Relaxed structures from a DFT study of one Re atom on free-standing graphene with a six-atom hole (one ring) whose 6 rim atoms each carry one F

They can include metastable forms and reference structures, such as a clean host or a free molecule. Learned potentials proposed many of the starting structures, and made any amorphous part.

A slab (C66F6Re, net moment 3 μB), relaxed in r2SCAN+rVV10:
73
Lattice="14.7285 0 0 -7.3642 12.7552 0 0 0 14" pbc="T T F"
F 1.483 0.875 5.478
F 13.155 0.907 5.544
F 7.347 11.032 5.48
C 2.539 1.472 6.032
C 7.358 9.819 6.035
C -0.002 7.093 6.137
C 2.456 7.085 6.147
C -1.227 7.796 6.142
C 1.224 7.796 6.114
C -1.224 9.21 6.129
C 1.22 9.209 6.138
C -0.002 9.919 6.142
C 1.227 4.974 6.202
C 0 5.676 6.208
C 2.46 5.673 6.194
C -2.458 7.085 6.21
C -3.684 7.789 6.227
C 3.681 7.787 6.196
C -3.676 9.21 6.175
C 3.669 9.205 6.206
C -2.452 9.919 6.151
C 2.448 9.916 6.211
C -2.45 11.333 6.174
C -0.001 11.341 6.21
C -1.224 12.05 6.225
C 3.691 0.718 6.251
C 2.471 2.843 6.259
C 1.232 3.563 6.329
C -1.223 4.975 6.321
C 3.684 4.966 6.316
C -2.459 5.674 6.319
C 4.904 7.081 6.318
C 6.137 9.193 6.263
C 8.587 9.199 6.254
C -4.9 9.916 6.279
C 4.894 9.905 6.333
C 2.443 11.326 6.324
C -3.674 12.04 6.278
C 1.221 12.047 6.32
C 6.139 0.707 6.355
C 8.584 0.705 6.448
C 4.913 1.424 6.362
C 7.36 1.416 6.432
C 4.915 2.838 6.382
C 3.693 3.548 6.35
C 6.143 3.546 6.427
C 6.138 4.959 6.42
C 11.044 4.968 6.447
C 4.908 5.669 6.36
C 7.364 5.662 6.429
C 9.817 5.672 6.433
C 7.364 7.079 6.385
C 9.821 7.084 6.357
C 6.137 7.782 6.354
C 8.587 7.787 6.365
C 12.285 1.41 6.487
C 7.363 2.837 6.466
C 9.812 2.838 6.54
C 8.589 3.544 6.496
C -1.218 3.572 6.527
C 8.588 4.96 6.467
C -4.822 11.287 6.512
C 3.661 12.023 6.53
C 11.025 0.7 6.613
C 9.808 1.418 6.552
C 12.27 2.856 6.612
C 0.027 2.961 6.645
C 11.04 3.552 6.551
C 4.813 11.25 6.649
F -5.86 11.887 7.101
F 0.081 1.729 7.215
F 5.907 11.819 7.218
Re 12.573 1.244 8.522

A slab (C66F6Re, net moment 3 μB), relaxed in r2SCAN+rVV10:
73
Lattice="14.7285 0 0 -7.3642 12.7552 0 0 0 14" pbc="T T F"
F 1.515 0.874 5.74
F 13.213 0.871 5.825
F 7.352 11.019 5.805
C 2.559 1.465 6.321
C 12.172 1.463 6.41
C 0.004 5.675 6.436
C 0.001 7.11 6.397
C -1.224 7.798 6.399
C 1.225 7.8 6.405
C -1.223 9.21 6.409
C 1.222 9.211 6.423
C 7.36 9.821 6.39
C -0.001 9.919 6.417
C 2.495 2.837 6.548
C -1.24 4.96 6.481
C 1.245 4.956 6.467
C 2.482 5.675 6.523
C -2.468 7.083 6.475
C 2.467 7.084 6.472
C -3.687 7.79 6.542
C 3.684 7.79 6.547
C -3.677 9.213 6.497
C 3.674 9.212 6.522
C -2.452 9.919 6.454
C 2.45 9.919 6.485
C -2.447 11.331 6.485
C -0.001 11.342 6.487
C 2.446 11.331 6.535
C -1.221 12.049 6.532
C 3.701 0.716 6.569
C 11.024 0.711 6.646
C 12.235 2.826 6.65
C -1.245 3.533 6.647
C 1.259 3.539 6.568
C -2.484 5.679 6.554
C 6.138 9.2 6.631
C 8.588 9.202 6.615
C -4.897 9.918 6.616
C 4.894 9.916 6.649
C -3.667 12.037 6.593
C 1.22 12.049 6.563
C 6.144 0.704 6.687
C 8.583 0.702 6.721
C 4.92 1.423 6.705
C 4.923 2.837 6.742
C 3.707 3.546 6.689
C 3.693 4.969 6.674
C 11.04 4.97 6.723
C 4.908 7.086 6.705
C 9.821 7.087 6.709
C 8.588 7.793 6.744
C 3.665 12.035 6.662
C 7.363 1.412 6.765
C 9.808 1.419 6.765
C 7.365 2.837 6.829
C 9.81 2.835 6.804
C 6.147 3.548 6.81
C 8.584 3.548 6.841
C 11.027 3.541 6.772
C 6.143 4.962 6.819
C 8.588 4.962 6.84
C 4.915 5.676 6.75
C 7.365 5.668 6.83
C 9.817 5.676 6.777
C 7.365 7.086 6.786
C 6.14 7.791 6.75
C -4.818 11.293 6.831
C 4.817 11.285 6.887
C 0.02 2.936 6.951
F -5.854 11.905 7.405
F 0.04 1.69 7.473
F 5.859 11.886 7.463
Re -0.164 4.515 8.26

A slab (C66F6Re, net moment 3 μB), relaxed in r2SCAN+rVV10:
73
Lattice="14.7285 0 0 -7.3642 12.7552 0 0 0 14" pbc="T T F"
F 1.515 0.878 4.661
F 13.21 0.876 4.666
F 7.361 11.003 4.661
C 2.547 1.473 5.261
C 12.178 1.472 5.266
C 7.362 9.812 5.262
C -1.227 4.969 5.425
C 1.224 4.97 5.424
C -0.002 5.674 5.396
C -2.459 7.085 5.414
C -0.002 7.092 5.363
C 2.456 7.085 5.417
C -1.227 7.797 5.36
C 1.224 7.796 5.362
C -3.676 9.21 5.42
C -1.224 9.21 5.36
C 1.221 9.21 5.363
C 3.672 9.21 5.425
C -2.453 9.919 5.391
C -0.002 9.919 5.36
C 2.449 9.919 5.396
C -2.45 11.333 5.419
C -0.002 11.342 5.414
C 2.447 11.333 5.425
C 3.693 0.719 5.502
C 11.032 0.719 5.508
C 2.468 2.842 5.505
C 12.258 2.841 5.508
C -1.228 3.557 5.525
C 1.225 3.557 5.523
C -2.462 5.672 5.466
C 2.458 5.672 5.467
C -3.684 7.79 5.463
C 3.681 7.79 5.467
C 6.137 9.197 5.506
C 8.588 9.197 5.503
C -4.899 9.915 5.519
C 4.896 9.915 5.524
C -3.673 12.04 5.518
C 3.669 12.039 5.525
C -1.224 12.051 5.463
C 1.221 12.05 5.466
C 6.14 0.706 5.609
C 8.585 0.706 5.612
C 4.914 1.424 5.636
C 9.811 1.424 5.641
C 3.689 3.546 5.638
C 11.037 3.546 5.641
C 3.68 4.967 5.612
C 11.045 4.967 5.612
C 4.903 7.084 5.613
C 9.823 7.084 5.61
C 6.137 7.787 5.639
C 8.588 7.787 5.637
C 7.362 1.414 5.669
C 4.912 2.838 5.676
C 7.363 2.837 5.729
C 9.813 2.837 5.679
C -0.001 2.935 5.741
C 6.14 3.546 5.726
C 8.585 3.546 5.727
C 6.137 4.96 5.729
C 8.589 4.96 5.729
C 4.905 5.671 5.67
C 7.363 5.664 5.727
C 9.82 5.671 5.67
C 7.363 7.082 5.677
C -4.825 11.289 5.734
C 4.822 11.288 5.741
F -0.001 1.72 6.296
F -5.877 11.896 6.29
F 5.874 11.895 6.296
Re -7.336 12.719 9.339

A slab (C66F6Re, net moment 1 μB), relaxed in r2SCAN+rVV10:
73
Lattice="14.7285 0 0 -7.3642 12.7552 0 0 0 14" pbc="T T F"
F 13.909 0.547 5.188
F 7.457 11.034 6.12
F 1.491 0.875 6.195
C 7.371 9.781 6.677
C 4.881 9.969 6.748
C 2.532 1.48 6.786
C 1.198 7.795 6.823
C 1.194 9.208 6.809
C 3.659 9.236 6.794
C 6.113 9.214 6.787
C -0.032 9.914 6.834
C 2.418 9.923 6.803
C 4.833 11.383 6.788
C 1.209 4.982 6.94
C -0.026 5.667 6.937
C 2.441 5.687 6.932
C -2.479 7.07 6.933
C -0.026 7.085 6.864
C 2.437 7.1 6.863
C -1.251 7.786 6.867
C 3.662 7.813 6.869
C -3.692 9.196 6.914
C -1.249 9.201 6.851
C -2.475 9.911 6.884
C -2.477 11.327 6.903
C -0.043 11.337 6.89
C 2.391 11.335 6.867
C -1.26 12.048 6.937
C 1.17 12.05 6.938
C 3.595 12.043 6.902
Re 13.629 0 6.999
C 3.671 0.718 7.009
C 2.453 2.851 7.007
C -1.25 4.953 7.029
C -2.482 5.655 7.022
C 4.883 7.1 6.982
C -3.701 7.775 6.956
C 6.114 7.803 6.977
C 8.582 9.181 6.961
C -4.91 9.904 7.017
C -3.694 12.037 7.017
C 6.105 0.707 7.07
C 8.534 0.706 7.052
C 10.959 0.713 7.083
C 4.888 1.428 7.113
C 7.321 1.418 7.107
C 9.755 1.421 7.12
C 4.89 2.845 7.13
C 1.217 3.574 7.059
C 3.672 3.559 7.104
C 11.026 4.943 7.133
C 3.663 4.98 7.056
C 6.113 4.97 7.139
C 4.886 5.686 7.074
C 7.338 5.67 7.141
C 9.801 5.656 7.141
C 7.338 7.088 7.071
C 9.806 7.068 7.079
C 8.574 7.773 7.073
C 12.197 1.373 7.203
C 7.333 2.841 7.166
C 9.783 2.833 7.189
C 12.245 2.786 7.25
C -1.252 3.542 7.22
C 8.558 3.547 7.188
C 11.023 3.519 7.202
C 6.115 3.555 7.155
C 8.562 4.96 7.179
C -4.831 11.275 7.244
C 0.005 2.974 7.34
F -5.872 11.877 7.838
F 0.084 1.724 7.902
F 6.531 12.207 8.812

A slab (C66F6Re, net moment 3 μB), relaxed in r2SCAN+rVV10:
73
Lattice="14.7285 0 0 -7.3642 12.7552 0 0 0 14" pbc="T T F"
F 14.007 0.414 5.338
F 1.525 0.726 6.252
F 7.498 11.069 6.255
C 2.545 1.435 6.763
C -0.131 2.761 6.817
C 2.413 2.816 6.836
C 1.119 3.466 6.789
C 1.169 4.921 6.832
C 1.206 7.807 6.847
C 3.687 9.281 6.829
C 6.131 9.257 6.84
C 7.393 9.833 6.77
C 4.921 10.052 6.788
C 4.907 11.487 6.815
C -1.281 3.552 6.946
C -1.266 4.971 6.941
C -0.035 5.662 6.867
C 2.409 5.662 6.871
C -0.019 7.089 6.874
C 2.433 7.098 6.853
C -1.241 7.798 6.929
C 3.665 7.837 6.871
C 1.215 9.226 6.869
C -0.01 9.93 6.922
C 2.443 9.953 6.86
C 2.425 11.366 6.93
C 3.647 12.087 6.938
C 3.634 3.544 6.997
C 3.639 4.97 6.969
C -2.489 5.682 7.02
C 4.866 5.693 7.029
C -2.477 7.096 6.993
C 4.879 7.118 6.971
C -3.698 7.798 7.046
C 6.111 7.835 7.002
C -3.679 9.214 7.04
C -1.231 9.213 6.95
C -2.455 9.92 7.013
C -2.456 11.334 7.033
C -0.02 11.352 6.98
C -1.239 12.058 7.033
C 1.198 12.069 7.007
C 3.684 0.713 7.071
C 6.116 0.719 7.132
C 8.548 0.727 7.098
C 10.979 0.745 7.086
C 4.893 1.435 7.141
C 7.329 1.435 7.15
C 9.767 1.446 7.132
C 4.867 2.849 7.098
C 12.208 2.873 7.092
C 6.095 3.566 7.143
C 10.995 3.572 7.139
C 6.095 4.984 7.115
C 11.008 4.988 7.111
C 7.323 5.693 7.149
C 7.33 7.115 7.107
C 9.798 7.099 7.146
C 8.588 9.208 7.08
Re 13.873 0.491 7.197
C 12.208 1.454 7.157
C 7.318 2.857 7.183
C 9.766 2.864 7.183
C 8.544 3.57 7.199
C 8.548 4.988 7.19
C 9.786 5.69 7.163
C 8.567 7.8 7.153
C -4.896 9.916 7.161
C -3.672 12.037 7.154
C -4.809 11.281 7.406
F -5.834 11.875 8.018
F 0.13 1.23 8.662
F 6.371 12.016 8.658

A slab (C66F6Re, net moment 3 μB), relaxed in r2SCAN+rVV10:
73
Lattice="14.7285 0 0 -7.3642 12.7552 0 0 0 14" pbc="T T F"
F 13.136 1.072 5.044
F 1.51 0.824 5.381
F 7.34 11.093 5.682
C 2.541 1.454 5.942
C 1.223 4.965 6.137
C -0.003 7.083 6.114
C 2.455 7.08 6.134
C -1.233 7.787 6.118
C 1.22 7.785 6.099
C -1.232 9.198 6.097
C 1.217 9.201 6.098
C 7.365 9.831 6.115
C -2.457 9.908 6.13
C -0.008 9.909 6.081
C 2.437 9.912 6.142
C -2.456 11.324 6.131
C -0.018 11.328 6.1
C -1.236 12.042 6.131
C 1.198 12.037 6.142
C 3.63 12.028 6.143
C 3.695 0.708 6.185
C 6.133 0.698 6.239
C 8.573 0.702 6.231
C 11.017 0.691 6.181
C 12.32 1.351 6.162
C 2.466 2.824 6.16
C 1.225 3.546 6.216
C -1.23 4.962 6.237
C -2.46 5.661 6.249
C -0.002 5.666 6.157
C 2.455 5.668 6.155
C -2.463 7.08 6.179
C -3.685 7.784 6.217
C 3.685 7.788 6.181
C -3.68 9.204 6.184
C 3.687 9.213 6.169
C 6.13 9.188 6.242
C 4.911 9.912 6.245
C 2.404 11.315 6.152
C 4.913 1.416 6.268
C 7.355 1.411 6.274
C 9.79 1.417 6.278
C 4.913 2.831 6.288
C 7.363 2.826 6.331
C 9.811 2.815 6.343
C 3.689 3.535 6.27
C 6.139 3.539 6.328
C 6.136 4.949 6.348
C 11.053 4.945 6.348
C 3.682 4.954 6.259
C 4.905 5.656 6.307
C 4.903 7.075 6.28
C 9.818 7.071 6.338
C 6.134 7.774 6.318
C 8.583 9.202 6.314
C -4.899 9.919 6.33
C -3.669 12.034 6.252
C 12.282 2.819 6.372
C -1.23 3.55 6.372
C 8.59 3.53 6.362
C 11.066 3.515 6.372
C 8.59 4.948 6.387
C 7.367 5.652 6.374
C 9.823 5.656 6.369
C 7.364 7.071 6.363
C 8.587 7.778 6.372
C 4.841 11.327 6.448
C 0.02 2.929 6.488
C -4.811 11.289 6.548
F 0.05 1.691 6.986
F -5.806 11.919 7.174
Re 5.133 12.743 7.676
F 13.822 0.207 8.956
